Relaxed crystal structures

Hf2Ti2C3 (R-3m), relaxed in r2SCAN:
{"group": "R-3m", "cell": {"a": 3.215, "c": 30.481}, "sites": [["Hf", "6c", 0, 0, 0.3762], ["Ti", "6c", 0, 0, 0.1242], ["C", "3a", 0, 0, 0], ["C", "6c", 0, 0, 0.2422]]}

Hf2Ti2C3 (R-3m), relaxed in PBEsol:
{"group": "R-3m", "cell": {"a": 3.182, "c": 30.423}, "sites": [["Hf", "6c", 0, 0, 0.2904], ["Ti", "6c", 0, 0, 0.1244], ["C", "3a", 0, 0, 0], ["C", "6c", 0, 0, 0.424]]}
